Relaxed surfaces of Mo3B2 (P4/mbm)

Miller indices refer to the conventional cell with roughly a = 6.0 Å, c = 3.2 Å. A slab's termination, or an adsorbate's site, needn't be the most stable one. Unless it was free, the lattice is the bulk crystal's, which may come from another functional.

A (201) slab with C added as an adsorbate (B16CMo24), relaxed in r2SCAN with the first 20 atoms held:
41
Lattice="6.0102 0 0 0 8.7001 0 0 0 22.074" pbc="T T F"
B 5.302 0.589 6.159
B 3.713 4.939 6.159
Mo 4.175 2.641 6.393
Mo 4.84 6.991 6.393
Mo 3.016 0.227 6.521
Mo 5.999 4.578 6.521
B 2.327 4.048 6.751
B 0.678 8.398 6.751
Mo 0.969 2.028 6.922
Mo 2.036 6.378 6.922
B 5.351 2.928 8.272
B 3.665 7.278 8.272
Mo 4.913 0.578 8.452
Mo 4.102 4.928 8.452
Mo 3.002 2.481 8.637
Mo 0.003 6.831 8.637
Mo 1.042 4.326 8.99
Mo 1.963 8.676 8.99
B 0.655 1.987 9.178
B 2.35 6.337 9.178
B 3.66 0.87 10.376
B 5.37 5.233 10.402
Mo 4.943 2.9 10.555
Mo 4.045 7.233 10.577
Mo 0.009 0.389 10.936
Mo 3.012 4.751 10.94
Mo 1.908 2.287 11.131
Mo 1.109 6.656 11.136
B 0.676 4.283 11.316
B 2.351 8.64 11.311
Mo 4.026 0.811 12.587
B 3.708 3.19 12.674
Mo 5.095 5.208 12.653
B 5.371 7.534 12.815
Mo 5.995 2.669 13.069
Mo 3.022 7 13.068
Mo 1.872 4.577 13.225
Mo 1.225 0.264 13.263
B 0.751 6.649 13.422
B 2.514 2.292 13.536
C 1.315 2.271 14.416

A (201) slab with C added as an adsorbate (B16CMo24), relaxed in r2SCAN with the first 20 atoms held:
41
Lattice="6.0102 0 0 0 8.7001 0 0 0 22.074" pbc="T T F"
B 5.302 0.589 6.159
B 3.713 4.939 6.159
Mo 4.175 2.641 6.393
Mo 4.84 6.991 6.393
Mo 3.016 0.227 6.521
Mo 5.999 4.578 6.521
B 2.327 4.048 6.751
B 0.678 8.398 6.751
Mo 0.969 2.028 6.922
Mo 2.036 6.378 6.922
B 5.351 2.928 8.272
B 3.665 7.278 8.272
Mo 4.913 0.578 8.452
Mo 4.102 4.928 8.452
Mo 3.002 2.481 8.637
Mo 0.003 6.831 8.637
Mo 1.042 4.326 8.99
Mo 1.963 8.676 8.99
B 0.655 1.987 9.178
B 2.35 6.337 9.178
B 3.658 0.868 10.387
B 5.364 5.236 10.383
Mo 4.998 2.9 10.579
Mo 4.058 7.249 10.554
Mo 3.004 4.769 10.937
Mo 0.003 0.413 10.951
Mo 1.092 6.66 11.117
Mo 1.941 2.291 11.151
B 0.675 4.279 11.316
B 2.327 8.639 11.295
B 3.674 3.255 12.512
Mo 5.097 5.262 12.621
Mo 3.947 0.778 12.653
B 5.329 7.528 12.813
Mo 3 6.989 13.024
Mo 1.153 0.24 13.171
Mo 5.911 2.662 13.212
Mo 1.764 4.601 13.214
B 0.726 6.674 13.428
B 2.422 2.309 13.581
C 3.954 2.548 13.938

A (201) slab with O added as an adsorbate (B16Mo24O), relaxed in r2SCAN with the first 20 atoms held:
41
Lattice="6.0102 0 0 0 8.7001 0 0 0 22.074" pbc="T T F"
B 5.302 0.589 6.159
B 3.713 4.939 6.159
Mo 4.175 2.641 6.393
Mo 4.84 6.991 6.393
Mo 3.016 0.227 6.521
Mo 5.999 4.578 6.521
B 2.327 4.048 6.751
B 0.678 8.398 6.751
Mo 0.969 2.028 6.922
Mo 2.036 6.378 6.922
B 5.351 2.928 8.272
B 3.665 7.278 8.272
Mo 4.913 0.578 8.452
Mo 4.102 4.928 8.452
Mo 3.002 2.481 8.637
Mo 0.003 6.831 8.637
Mo 1.042 4.326 8.99
Mo 1.963 8.676 8.99
B 0.655 1.987 9.178
B 2.35 6.337 9.178
B 3.67 0.881 10.407
B 5.359 5.227 10.386
Mo 4.973 2.885 10.598
Mo 4.044 7.241 10.58
Mo 6.003 0.39 10.93
Mo 3.011 4.734 10.926
Mo 1.931 2.272 11.132
Mo 1.109 6.655 11.123
B 0.669 4.295 11.297
B 2.329 8.636 11.285
Mo 5.049 5.174 12.625
Mo 3.944 0.812 12.724
B 3.641 3.183 12.749
B 5.32 7.445 12.719
Mo 6.001 2.647 13.079
Mo 2.964 7.009 13.054
Mo 1.126 0.243 13.211
Mo 1.829 4.593 13.175
B 2.28 2.304 13.4
B 0.681 6.635 13.416
O 5.455 1.113 14.172

A (201) slab with O added as an adsorbate (B16Mo24O), relaxed in r2SCAN with the first 20 atoms held:
41
Lattice="6.0102 0 0 0 8.7001 0 0 0 22.074" pbc="T T F"
B 5.302 0.589 6.159
B 3.713 4.939 6.159
Mo 4.175 2.641 6.393
Mo 4.84 6.991 6.393
Mo 3.016 0.227 6.521
Mo 5.999 4.578 6.521
B 2.327 4.048 6.751
B 0.678 8.398 6.751
Mo 0.969 2.028 6.922
Mo 2.036 6.378 6.922
B 5.351 2.928 8.272
B 3.665 7.278 8.272
Mo 4.913 0.578 8.452
Mo 4.102 4.928 8.452
Mo 3.002 2.481 8.637
Mo 0.003 6.831 8.637
Mo 1.042 4.326 8.99
Mo 1.963 8.676 8.99
B 0.655 1.987 9.178
B 2.35 6.337 9.178
B 3.659 0.881 10.395
B 5.363 5.239 10.386
Mo 4.978 2.891 10.579
Mo 4.056 7.26 10.566
Mo 6.004 0.385 10.931
Mo 3.013 4.747 10.943
Mo 1.914 2.288 11.102
Mo 1.115 6.633 11.158
B 0.671 4.288 11.308
B 2.34 8.636 11.314
Mo 5.013 5.206 12.609
Mo 3.949 0.823 12.653
B 3.667 3.171 12.77
B 5.288 7.547 12.845
Mo 6.008 2.693 13.043
Mo 3.007 7.028 13.096
Mo 1.113 0.319 13.167
Mo 1.844 4.521 13.227
B 2.286 2.295 13.393
B 0.626 6.7 13.506
O 1.561 6.207 14.433

A (211) slab with C added as an adsorbate (B40CMo60), relaxed in r2SCAN with the first 53 atoms held:
101
Lattice="8.7001 0 0 -4.152 12.7817 0 0 0 24.7967" pbc="T T F"
Mo 8.663 0.036 6.182
B 6.133 5.883 6.806
B -0.279 12.244 6.808
Mo -0.307 5.532 6.906
Mo 2.019 11.956 6.899
B 2.682 2.814 6.958
Mo 6.662 3.603 7.034
B 4.952 9.177 6.958
Mo 0.197 9.957 7.032
B 4.048 10.676 7.075
Mo 4.132 4.56 7.191
Mo -2.338 10.985 7.175
B 7.009 1.248 7.257
Mo 0.35 2.387 7.279
B 1.796 4.282 7.261
Mo 2.638 8.834 7.306
B 0.583 7.604 7.401
Mo 4.696 1.667 7.468
Mo -1.713 8.081 7.487
Mo 2.301 0.734 7.912
Mo 4.568 7.128 7.951
Mo 2.095 6.252 8.617
Mo 4.322 12.652 8.714
B 6.15 0.308 8.783
B -0.271 6.701 8.778
B 5.012 3.505 8.918
B -1.424 9.899 8.915
Mo 0.206 4.345 9.075
Mo 6.381 5.372 9.104
Mo 2.468 10.687 9.053
Mo -0.042 11.739 9.1
Mo 2.641 3.204 9.255
B 4.074 5.096 9.341
Mo 4.919 9.602 9.251
B -2.361 11.497 9.339
B 0.668 1.931 9.466
Mo 7.046 2.384 9.451
B 2.94 8.321 9.463
Mo 0.605 8.748 9.476
Mo 4.554 1.477 10.091
Mo -1.886 7.874 10.099
Mo 2.077 0.608 10.736
B -0.258 1.014 10.791
Mo 4.348 7.005 10.755
B 2.016 7.388 10.756
B 7.292 4.244 10.922
B 0.867 10.626 10.916
Mo 2.472 5.042 11.148
Mo -0.011 6.141 11.076
Mo 4.746 11.433 11.148
Mo 2.245 12.536 11.082
Mo 4.955 3.943 11.221
Mo -1.453 10.33 11.214
B 6.353 5.845 11.374
B -0.073 12.222 11.39
B 2.928 2.694 11.536
Mo 0.595 3.085 11.531
B 5.201 9.073 11.515
Mo 2.866 9.474 11.554
Mo 6.831 2.215 12.191
Mo 0.394 8.609 12.219
Mo 4.337 1.344 12.816
B 2.007 1.756 12.827
B 4.274 8.145 12.823
B 0.87 4.981 12.945
Mo -2.108 7.712 12.852
Mo 0.03 0.497 13.034
Mo 2.304 6.87 13.025
B 3.16 11.391 12.976
Mo -1.435 4.721 13.189
Mo 4.74 5.733 13.2
Mo 0.85 11.121 13.237
B 6.358 0.214 13.343
Mo -1.677 12.165 13.252
B -0.064 6.575 13.371
B 5.209 3.39 13.506
B -1.196 9.785 13.564
Mo 5.169 10.214 13.598
Mo 2.85 3.822 13.677
Mo 0.378 2.959 14.333
Mo 2.658 9.289 14.386
Mo 6.661 2.052 14.792
Mo 0.234 8.342 14.826
B 4.368 2.484 14.892
Mo 2.318 1.25 14.989
B 3.152 5.772 15.023
Mo 4.614 7.642 15.001
Mo 0.812 5.501 15.092
B -2.055 8.865 15.062
Mo 3.115 12.045 15.138
Mo 4.703 0.136 15.234
B 0.039 0.93 15.338
Mo -1.712 6.484 15.275
B 2.265 7.228 15.318
B -3.252 12.155 15.286
Mo 5.251 4.558 15.381
Mo -1.156 10.932 15.449
B -1.188 4.201 15.494
B 1.242 10.628 15.718
Mo 4.698 9.995 16.138
C 2.705 10.352 16.253

A (211) slab with C added as an adsorbate (B40CMo60), relaxed in r2SCAN with the first 53 atoms held:
101
Lattice="8.7001 0 0 -4.152 12.7817 0 0 0 24.7967" pbc="T T F"
Mo 8.663 0.036 6.182
B 6.133 5.883 6.806
B -0.279 12.244 6.808
Mo -0.307 5.532 6.906
Mo 2.019 11.956 6.899
B 2.682 2.814 6.958
Mo 6.662 3.603 7.034
B 4.952 9.177 6.958
Mo 0.197 9.957 7.032
B 4.048 10.676 7.075
Mo 4.132 4.56 7.191
Mo -2.338 10.985 7.175
B 7.009 1.248 7.257
Mo 0.35 2.387 7.279
B 1.796 4.282 7.261
Mo 2.638 8.834 7.306
B 0.583 7.604 7.401
Mo 4.696 1.667 7.468
Mo -1.713 8.081 7.487
Mo 2.301 0.734 7.912
Mo 4.568 7.128 7.951
Mo 2.095 6.252 8.617
Mo 4.322 12.652 8.714
B 6.15 0.308 8.783
B -0.271 6.701 8.778
B 5.012 3.505 8.918
B -1.424 9.899 8.915
Mo 0.206 4.345 9.075
Mo 6.381 5.372 9.104
Mo 2.468 10.687 9.053
Mo -0.042 11.739 9.1
Mo 2.641 3.204 9.255
B 4.074 5.096 9.341
Mo 4.919 9.602 9.251
B -2.361 11.497 9.339
B 0.668 1.931 9.466
Mo 7.046 2.384 9.451
B 2.94 8.321 9.463
Mo 0.605 8.748 9.476
Mo 4.554 1.477 10.091
Mo -1.886 7.874 10.099
Mo 2.077 0.608 10.736
B -0.258 1.014 10.791
Mo 4.348 7.005 10.755
B 2.016 7.388 10.756
B 7.292 4.244 10.922
B 0.867 10.626 10.916
Mo 2.472 5.042 11.148
Mo -0.011 6.141 11.076
Mo 4.746 11.433 11.148
Mo 2.245 12.536 11.082
Mo 4.955 3.943 11.221
Mo -1.453 10.33 11.214
B 6.342 5.834 11.396
B -0.075 12.231 11.367
B 2.936 2.695 11.542
Mo 0.604 3.09 11.544
B 5.196 9.075 11.502
Mo 2.858 9.482 11.543
Mo 6.834 2.197 12.175
Mo 0.379 8.589 12.209
Mo 4.345 1.31 12.795
B 2.011 1.76 12.822
B 4.27 8.159 12.822
Mo -2.123 7.716 12.857
B 3.151 11.374 12.937
Mo 0.03 0.488 13.034
B 0.882 4.994 12.97
Mo 2.311 6.887 13.054
Mo -1.445 4.694 13.214
Mo 0.82 11.126 13.19
Mo -1.677 12.183 13.224
Mo 4.754 5.731 13.307
B 6.367 0.17 13.358
B -0.076 6.568 13.402
B 5.219 3.359 13.515
B -1.22 9.78 13.506
Mo 5.18 10.252 13.552
Mo 2.878 3.8 13.684
Mo 0.412 2.949 14.336
Mo 2.582 9.412 14.32
Mo 6.725 1.932 14.782
Mo 0.205 8.431 14.828
B 4.348 2.355 14.853
Mo 2.302 1.229 14.978
Mo 4.498 7.947 15.029
B -2.08 8.846 15.032
Mo 0.817 5.539 15.117
Mo 3.137 11.87 15.108
B 3.227 5.895 15.225
Mo -1.834 6.429 15.236
B -3.249 12.191 15.164
Mo 4.762 0.106 15.254
B 0.011 0.897 15.336
B 2.183 7.334 15.338
Mo -1.232 10.918 15.395
B -1.15 4.19 15.504
Mo 5.344 4.158 15.547
B 1.044 10.622 15.501
C 4.772 6.036 15.674
Mo 4.987 10.129 16.167

A (211) slab with O added as an adsorbate (B40Mo60O), relaxed in r2SCAN with the first 53 atoms held:
101
Lattice="8.7001 0 0 -4.152 12.7817 0 0 0 24.7967" pbc="T T F"
Mo 8.663 0.036 6.182
B 6.133 5.883 6.806
B -0.279 12.244 6.808
Mo -0.307 5.532 6.906
Mo 2.019 11.956 6.899
B 2.682 2.814 6.958
Mo 6.662 3.603 7.034
B 4.952 9.177 6.958
Mo 0.197 9.957 7.032
B 4.048 10.676 7.075
Mo 4.132 4.56 7.191
Mo -2.338 10.985 7.175
B 7.009 1.248 7.257
Mo 0.35 2.387 7.279
B 1.796 4.282 7.261
Mo 2.638 8.834 7.306
B 0.583 7.604 7.401
Mo 4.696 1.667 7.468
Mo -1.713 8.081 7.487
Mo 2.301 0.734 7.912
Mo 4.568 7.128 7.951
Mo 2.095 6.252 8.617
Mo 4.322 12.652 8.714
B 6.15 0.308 8.783
B -0.271 6.701 8.778
B 5.012 3.505 8.918
B -1.424 9.899 8.915
Mo 0.206 4.345 9.075
Mo 6.381 5.372 9.104
Mo 2.468 10.687 9.053
Mo -0.042 11.739 9.1
Mo 2.641 3.204 9.255
B 4.074 5.096 9.341
Mo 4.919 9.602 9.251
B -2.361 11.497 9.339
B 0.668 1.931 9.466
Mo 7.046 2.384 9.451
B 2.94 8.321 9.463
Mo 0.605 8.748 9.476
Mo 4.554 1.477 10.091
Mo -1.886 7.874 10.099
Mo 2.077 0.608 10.736
B -0.258 1.014 10.791
Mo 4.348 7.005 10.755
B 2.016 7.388 10.756
B 7.292 4.244 10.922
B 0.867 10.626 10.916
Mo 2.472 5.042 11.148
Mo -0.011 6.141 11.076
Mo 4.746 11.433 11.148
Mo 2.245 12.536 11.082
Mo 4.955 3.943 11.221
Mo -1.453 10.33 11.214
B 6.353 5.842 11.376
B -0.076 12.238 11.38
B 2.93 2.696 11.541
Mo 0.595 3.083 11.54
B 5.199 9.069 11.504
Mo 2.868 9.472 11.561
Mo 6.832 2.212 12.195
Mo 0.392 8.606 12.202
Mo 4.343 1.329 12.825
B 2.012 1.758 12.829
Mo -2.103 7.705 12.844
B 4.279 8.148 12.832
B 3.149 11.374 12.948
Mo 0.034 0.496 13.038
B 0.868 4.986 12.956
Mo 2.299 6.879 13.041
Mo -1.437 4.714 13.192
Mo 4.735 5.734 13.221
Mo 0.834 11.127 13.195
Mo -1.674 12.17 13.241
B 6.376 0.187 13.372
B -0.071 6.584 13.383
B 5.22 3.385 13.509
B -1.214 9.784 13.508
Mo 5.175 10.212 13.585
Mo 2.842 3.801 13.686
Mo 0.385 2.952 14.35
Mo 2.646 9.343 14.381
Mo 6.666 2.001 14.804
Mo 0.22 8.458 14.823
B 4.375 2.485 14.869
Mo 2.301 1.204 15.027
B 3.146 5.804 15.032
Mo 4.601 7.691 15.018
Mo 0.807 5.531 15.105
B -2.07 8.841 15.062
Mo 3.106 11.881 15.104
B -3.346 12.152 15.141
Mo 4.758 0.123 15.292
B -0.014 0.898 15.346
Mo -1.718 6.48 15.26
B 2.26 7.272 15.335
Mo 5.252 4.553 15.385
B -1.191 4.197 15.488
B 1.081 10.6 15.46
Mo -1.272 10.954 15.46
Mo 4.968 10.045 16.128
O -0.959 12.749 16.5

A (211) slab with O added as an adsorbate (B40Mo60O), relaxed in r2SCAN with the first 53 atoms held:
101
Lattice="8.7001 0 0 -4.152 12.7817 0 0 0 24.7967" pbc="T T F"
Mo 8.663 0.036 6.182
B 6.133 5.883 6.806
B -0.279 12.244 6.808
Mo -0.307 5.532 6.906
Mo 2.019 11.956 6.899
B 2.682 2.814 6.958
Mo 6.662 3.603 7.034
B 4.952 9.177 6.958
Mo 0.197 9.957 7.032
B 4.048 10.676 7.075
Mo 4.132 4.56 7.191
Mo -2.338 10.985 7.175
B 7.009 1.248 7.257
Mo 0.35 2.387 7.279
B 1.796 4.282 7.261
Mo 2.638 8.834 7.306
B 0.583 7.604 7.401
Mo 4.696 1.667 7.468
Mo -1.713 8.081 7.487
Mo 2.301 0.734 7.912
Mo 4.568 7.128 7.951
Mo 2.095 6.252 8.617
Mo 4.322 12.652 8.714
B 6.15 0.308 8.783
B -0.271 6.701 8.778
B 5.012 3.505 8.918
B -1.424 9.899 8.915
Mo 0.206 4.345 9.075
Mo 6.381 5.372 9.104
Mo 2.468 10.687 9.053
Mo -0.042 11.739 9.1
Mo 2.641 3.204 9.255
B 4.074 5.096 9.341
Mo 4.919 9.602 9.251
B -2.361 11.497 9.339
B 0.668 1.931 9.466
Mo 7.046 2.384 9.451
B 2.94 8.321 9.463
Mo 0.605 8.748 9.476
Mo 4.554 1.477 10.091
Mo -1.886 7.874 10.099
Mo 2.077 0.608 10.736
B -0.258 1.014 10.791
Mo 4.348 7.005 10.755
B 2.016 7.388 10.756
B 7.292 4.244 10.922
B 0.867 10.626 10.916
Mo 2.472 5.042 11.148
Mo -0.011 6.141 11.076
Mo 4.746 11.433 11.148
Mo 2.245 12.536 11.082
Mo 4.955 3.943 11.221
Mo -1.453 10.33 11.214
B 6.357 5.838 11.371
B -0.076 12.235 11.384
B 2.93 2.694 11.539
Mo 0.595 3.084 11.542
B 5.203 9.069 11.506
Mo 2.866 9.478 11.56
Mo 6.834 2.211 12.195
Mo 0.392 8.607 12.219
Mo 4.343 1.331 12.822
B 2.004 1.767 12.83
Mo -2.082 7.687 12.847
B 4.285 8.156 12.828
Mo 0.024 0.487 13.045
B 0.871 4.984 12.962
Mo 2.292 6.878 13.043
B 3.152 11.374 12.957
Mo -1.443 4.716 13.197
Mo 4.739 5.738 13.204
Mo 0.833 11.121 13.203
Mo -1.681 12.185 13.245
B 6.367 0.187 13.381
B -0.059 6.585 13.391
B 5.212 3.384 13.515
B -1.198 9.773 13.523
Mo 5.167 10.216 13.578
Mo 2.85 3.835 13.673
Mo 0.381 2.986 14.345
Mo 2.634 9.364 14.39
Mo 6.655 2.014 14.81
B 4.359 2.472 14.892
Mo 0.243 8.469 14.915
Mo 2.302 1.256 14.985
B 3.16 5.794 15.021
Mo 4.612 7.697 15.007
B -2.085 8.878 14.989
Mo 0.833 5.58 15.142
Mo 3.126 11.892 15.121
B -3.267 12.205 15.231
Mo 4.743 0.132 15.267
B -0.01 0.924 15.337
Mo -1.728 6.468 15.291
B 2.38 7.297 15.299
Mo 5.241 4.551 15.382
Mo -1.234 10.926 15.4
B -1.225 4.164 15.467
B 1.065 10.626 15.506
Mo 4.987 10.053 16.112
O -0.155 6.995 16.352

A (211) slab with O added as an adsorbate (B40Mo60O), relaxed in r2SCAN with the first 53 atoms held:
101
Lattice="8.7001 0 0 -4.152 12.7817 0 0 0 24.7967" pbc="T T F"
Mo 8.663 0.036 6.182
B 6.133 5.883 6.806
B -0.279 12.244 6.808
Mo -0.307 5.532 6.906
Mo 2.019 11.956 6.899
B 2.682 2.814 6.958
Mo 6.662 3.603 7.034
B 4.952 9.177 6.958
Mo 0.197 9.957 7.032
B 4.048 10.676 7.075
Mo 4.132 4.56 7.191
Mo -2.338 10.985 7.175
B 7.009 1.248 7.257
Mo 0.35 2.387 7.279
B 1.796 4.282 7.261
Mo 2.638 8.834 7.306
B 0.583 7.604 7.401
Mo 4.696 1.667 7.468
Mo -1.713 8.081 7.487
Mo 2.301 0.734 7.912
Mo 4.568 7.128 7.951
Mo 2.095 6.252 8.617
Mo 4.322 12.652 8.714
B 6.15 0.308 8.783
B -0.271 6.701 8.778
B 5.012 3.505 8.918
B -1.424 9.899 8.915
Mo 0.206 4.345 9.075
Mo 6.381 5.372 9.104
Mo 2.468 10.687 9.053
Mo -0.042 11.739 9.1
Mo 2.641 3.204 9.255
B 4.074 5.096 9.341
Mo 4.919 9.602 9.251
B -2.361 11.497 9.339
B 0.668 1.931 9.466
Mo 7.046 2.384 9.451
B 2.94 8.321 9.463
Mo 0.605 8.748 9.476
Mo 4.554 1.477 10.091
Mo -1.886 7.874 10.099
Mo 2.077 0.608 10.736
B -0.258 1.014 10.791
Mo 4.348 7.005 10.755
B 2.016 7.388 10.756
B 7.292 4.244 10.922
B 0.867 10.626 10.916
Mo 2.472 5.042 11.148
Mo -0.011 6.141 11.076
Mo 4.746 11.433 11.148
Mo 2.245 12.536 11.082
Mo 4.955 3.943 11.221
Mo -1.453 10.33 11.214
B 6.352 5.841 11.375
B -0.076 12.237 11.382
B 2.93 2.696 11.544
Mo 0.597 3.08 11.545
B 5.199 9.064 11.501
Mo 2.861 9.47 11.555
Mo 6.83 2.209 12.198
Mo 0.387 8.612 12.214
Mo 4.348 1.341 12.82
B 2.008 1.763 12.836
Mo -2.111 7.703 12.846
B 4.278 8.16 12.838
B 0.87 4.99 12.954
Mo 2.303 6.883 13.042
B 3.151 11.367 12.959
Mo 0.022 0.468 13.056
Mo -1.434 4.708 13.192
Mo 4.74 5.752 13.223
Mo 0.839 11.128 13.203
Mo -1.667 12.18 13.254
B 6.369 0.183 13.391
B -0.07 6.58 13.377
B 5.218 3.39 13.519
B -1.227 9.779 13.529
Mo 5.163 10.229 13.503
Mo 2.852 3.829 13.682
Mo 0.38 2.958 14.344
Mo 2.663 9.356 14.389
Mo 6.663 2.001 14.813
Mo 0.242 8.416 14.827
B 4.366 2.485 14.894
Mo 2.311 1.249 14.987
B 3.153 5.813 15.041
Mo 4.579 7.696 15.028
B -2.098 8.855 15.036
Mo 0.817 5.518 15.105
Mo 3.137 11.868 15.134
Mo -1.701 6.477 15.25
B -3.252 12.174 15.211
Mo 4.754 0.133 15.263
B 0.002 0.903 15.334
B 2.251 7.275 15.336
Mo 5.26 4.554 15.39
Mo -1.225 10.911 15.42
B -1.187 4.194 15.489
B 1.07 10.617 15.481
Mo 4.994 10.077 16.314
O 4.896 9.957 17.999
